Relaxed surfaces of ScSbNi (F-43m)

Miller indices refer to the conventional cell with roughly a = 6.0 Å. A slab's termination, or an adsorbate's site, needn't be the most stable one. Unless it was free, the lattice is the bulk crystal's, which may come from another functional.

A (100) slab (10 Ni, 10 Sb and 10 Sc atoms), relaxed in r2SCAN+rVV10:
30
Lattice="6.0567 0 0 0 6.0567 0 0 0 30.0416" pbc="T T F"
Ni 1.514 4.542 7.798
Sb 3.071 0.042 8.902
Sb 6.014 2.986 8.902
Sc 6.04 0.017 9.007
Sc 3.045 3.011 9.007
Ni 1.514 1.514 10.503
Ni 4.542 4.542 10.503
Sb 6.053 0.004 12.003
Sc 0.006 3.034 11.974
Sb 3.032 3.025 12.003
Sc 3.022 6.051 11.974
Ni 4.542 1.514 13.505
Ni 1.514 4.542 13.506
Sc 0.001 0 15.021
Sb 3.03 0 15.021
Sc 3.027 3.028 15.021
Sb 6.055 3.028 15.021
Ni 1.514 1.514 16.536
Ni 4.542 4.542 16.537
Sb 3.032 3.032 18.039
Sb 6.053 6.053 18.039
Sc 3.022 0.006 18.067
Sc 0.006 3.022 18.067
Ni 4.542 1.514 19.538
Ni 1.514 4.542 19.538
Sc 3.045 3.046 21.035
Sc 6.04 6.039 21.035
Sb 6.014 3.07 21.14
Sb 3.071 6.015 21.14
Ni 1.514 1.514 22.244

A (110) slab (7 Ni, 7 Sb and 7 Sc atoms), relaxed in r2SCAN+rVV10:
21
Lattice="4.2827 0 0 0 6.0567 0 0 0 27.7481" pbc="T T F"
Sb 0 3.07 7.322
Sc 0 0.044 7.524
Ni 2.141 1.563 7.632
Sc 2.141 3.004 9.569
Ni 0 4.569 9.602
Sb 2.141 6.016 9.597
Ni 2.141 1.486 11.739
Sb 0 3.013 11.728
Sc 0 6.046 11.735
Sc 2.141 2.997 13.874
Ni 0 4.522 13.874
Sb 2.141 6.024 13.874
Ni 2.141 1.486 16.009
Sb 0 3.013 16.02
Sc 0 6.046 16.013
Ni 0 4.569 18.146
Sc 2.141 3.004 18.179
Sb 2.141 6.016 18.151
Ni 2.141 1.563 20.116
Sc 0 0.044 20.224
Sb 0 3.07 20.426

A (331) slab (10 Ni, 10 Sb and 10 Sc atoms), relaxed in r2SCAN+rVV10 with the first 12 atoms held:
30
Lattice="4.2827 0 0 2.1414 9.3339 0 0 0 28.1002" pbc="T T F"
Sb 4.283 3.93 11.618
Ni 2.141 2.456 11.966
Sc 4.283 0.983 12.313
Sb 2.141 7.369 13.008
Ni 4.283 5.895 13.355
Sc 2.141 4.421 13.703
Sb 2.141 1.474 14.397
Ni 0 0 14.745
Sc 4.283 7.86 15.092
Sb 4.283 4.913 15.787
Ni 2.141 3.439 16.134
Sc 4.283 1.965 16.482
Sb 4.283 2.821 7.516
Ni 2.141 1.545 7.971
Sc 2.142 9.271 8.214
Sb 2.141 6.4 8.722
Ni 4.283 4.896 9.152
Sc 2.141 3.508 9.523
Sb 2.141 0.477 10.261
Ni 2.141 8.367 10.58
Sc 4.283 6.84 10.861
Sb 2.141 8.353 17.215
Ni 4.283 6.911 17.525
Sc 2.141 5.402 17.877
Sb 2.141 2.389 18.546
Ni 4.283 0.99 18.895
Sc 4.283 8.802 19.351
Ni 2.141 4.396 20.096
Sb 4.283 5.916 20.068
Sc 4.283 2.991 20.47

A (210) slab (20 Ni, 20 Sb and 20 Sc atoms), relaxed in r2SCAN+rVV10:
60
Lattice="6.0567 0 0 0 13.5431 0 0 0 28.4431" pbc="T T F"
Ni 4.482 1.833 7.719
Sb 5.931 6.74 8.039
Sb 2.906 13.43 7.953
Sc 5.99 0.05 8.248
Sc 2.892 6.931 8.288
Ni 1.479 4.861 8.969
Ni 4.501 11.576 8.964
Sb 0.035 2.788 9.395
Sc 3.032 2.654 9.511
Sc 0.05 9.389 9.456
Sb 3.06 9.529 9.455
Ni 1.496 0.679 10.18
Ni 4.53 7.47 10.212
Sc 0.03 5.448 10.827
Sb 3.08 5.413 10.842
Sb 0.052 12.151 10.835
Sc 3.064 12.214 10.82
Ni 4.561 3.387 11.51
Ni 1.525 10.154 11.522
Sc 0.016 1.364 12.155
Sb 3.051 1.354 12.194
Sb 0.024 8.133 12.203
Sc 3.047 8.138 12.199
Ni 1.548 6.099 12.874
Ni 4.576 12.865 12.865
Sb 0.033 4.063 13.536
Sc 3.059 4.064 13.543
Sc 0.03 10.834 13.552
Sb 3.06 10.835 13.551
Ni 1.539 2.028 14.21
Ni 4.568 8.807 14.233
Sb 0.031 -0.001 14.892
Sc 3.059 0 14.891
Sc 0.03 6.77 14.9
Sb 3.062 6.771 14.907
Ni 4.576 4.735 15.569
Ni 1.548 11.513 15.578
Sc 0.019 2.696 16.244
Sb 3.052 2.701 16.24
Sb 0.023 9.48 16.249
Sc 3.044 9.471 16.288
Ni 4.553 0.68 16.921
Ni 1.532 7.447 16.933
Sb 0.051 5.422 17.601
Sc 3.058 5.386 17.616
Sc 0.036 12.164 17.623
Sb 3.08 12.226 17.608
Ni 1.502 3.365 18.231
Ni 4.525 10.156 18.263
Sc 0.003 8.181 18.932
Sb 0.032 1.306 18.988
Sc 3.079 1.445 18.987
Sb 3.063 8.046 19.048
Ni 4.507 5.973 19.474
Ni 1.473 12.802 19.479
Sc 5.92 3.903 20.155
Sc 2.962 10.785 20.195
Sb 2.903 4.095 20.404
Sb 5.934 10.947 20.49
Ni 1.454 9.001 20.724
